Relaxed point defects in Sc4Y2O9 (P-3c1)

Each is one defect in a periodic cell, named by the atoms that it adds and removes. Nearby atoms may have rearranged, and its site needn't be the most stable one. Unless it was free, the lattice is the bulk crystal's, which may come from another functional.

One O vacancy (O71Sc32Y16), relaxed in r2SCAN:
119
Lattice="-10.9516 0 0 5.4758 -9.4844 0 -16.4274 9.4844 14.5286" pbc="T T T"
Sc -5.456 -6.331 0.279
Sc -0.014 -6.314 0.273
Sc -8.214 -1.589 0.273
Sc -2.748 -1.592 0.276
O -4.307 -7.775 1.212
O 1.135 -7.768 1.218
O -7.317 -6.601 1.171
O -1.851 -6.58 1.186
O -4.773 -4.578 1.191
O 0.699 -4.588 1.188
O -7.069 -3.065 1.184
O -1.59 -3.054 1.188
O -10.067 -1.836 1.186
O -4.599 -1.839 1.185
O -7.514 0.145 1.186
O -2.104 0.132 1.233
Y -8.213 -4.759 2.007
Y -2.736 -4.743 2.018
Y -10.974 0.017 1.971
Y -5.479 0.001 2.017
Sc -10.948 -3.152 2.756
Sc -5.479 -3.163 2.756
Sc -13.695 1.576 2.779
Sc -8.223 1.577 2.763
O -9.066 -6.212 3.633
O -3.587 -6.213 3.634
O -6.514 -4.746 3.623
O -1.035 -4.737 3.628
O -9.061 -3.269 3.621
O -3.592 -3.267 3.628
O -11.809 -1.467 3.614
O -6.329 -1.472 3.623
O -9.259 -0.007 3.612
O -3.786 0.003 3.643
O -11.801 1.477 3.618
O -6.331 1.474 3.631
Sc -5.475 -6.321 4.496
Sc -0.004 -6.321 4.495
Sc -8.217 -1.58 4.487
Sc -2.74 -1.58 4.493
Y -8.215 -4.739 5.241
Y -2.737 -4.739 5.244
Y -10.951 -0.002 5.224
Y -5.48 0.001 5.247
O -10.253 -4.892 6.065
O -4.779 -4.892 6.061
O -12.796 -2.897 6.061
O -7.32 -2.897 6.06
O -9.803 -1.693 6.058
O -4.326 -1.691 6.064
O -12.988 -0.147 6.062
O -7.525 -0.146 6.058
O -15.538 1.841 6.068
O -10.065 1.84 6.062
O -12.541 3.051 6.064
O -7.065 3.053 6.066
Sc -10.95 -3.16 6.983
Sc -5.474 -3.161 6.98
Sc -13.688 1.581 6.988
Sc -8.217 1.583 6.983
Sc -13.687 -1.579 7.534
Sc -8.213 -1.579 7.532
Sc -16.425 3.161 7.537
Sc -10.952 3.161 7.535
O -14.836 -3.05 8.452
O -9.359 -3.048 8.456
O -11.842 -1.846 8.459
O -6.363 -1.838 8.455
O -14.379 0.148 8.463
O -8.911 0.15 8.456
O -17.579 1.693 8.458
O -12.101 1.695 8.463
O -14.581 2.897 8.462
O -9.107 2.902 8.46
O -17.117 4.892 8.461
O -11.646 4.893 8.458
Y -16.423 0.006 9.275
Y -10.951 -0.002 9.272
Y -19.16 4.745 9.275
Y -13.688 4.741 9.276
Sc -19.167 1.575 10.025
Sc -13.685 1.577 10.037
Sc -21.901 6.334 10.017
Sc -16.423 6.319 10.026
O -15.573 -1.468 10.89
O -10.099 -1.473 10.891
O -18.129 -0.007 10.891
O -12.643 -0.004 10.903
O -15.578 1.471 10.893
O -10.105 1.467 10.892
O -18.318 3.266 10.894
O -12.833 3.268 10.889
O -15.385 4.736 10.895
O -20.843 4.77 10.887
O -18.304 6.213 10.9
O -12.833 6.205 10.894
Sc -10.938 3.192 11.715
Sc -13.686 -1.587 11.762
Sc -8.212 -1.595 11.758
Sc -16.429 3.157 11.758
Y -16.434 -0.007 12.506
Y -10.945 -0.003 12.505
Y -19.166 4.732 12.511
Y -13.686 4.72 12.515
O -19.866 -0.161 13.324
O -14.392 -0.154 13.331
O -17.324 1.838 13.325
O -20.334 3.029 13.32
O -14.846 3.033 13.329
O -22.59 4.562 13.312
O -17.124 4.593 13.324
O -20.055 6.577 13.326
O -14.576 6.572 13.326
O -23.055 7.782 13.323
O -17.574 7.803 13.329
Sc -19.169 1.572 14.246
Sc -21.906 6.309 14.244
Sc -16.426 6.325 14.243
Sc -13.742 1.56 14.286
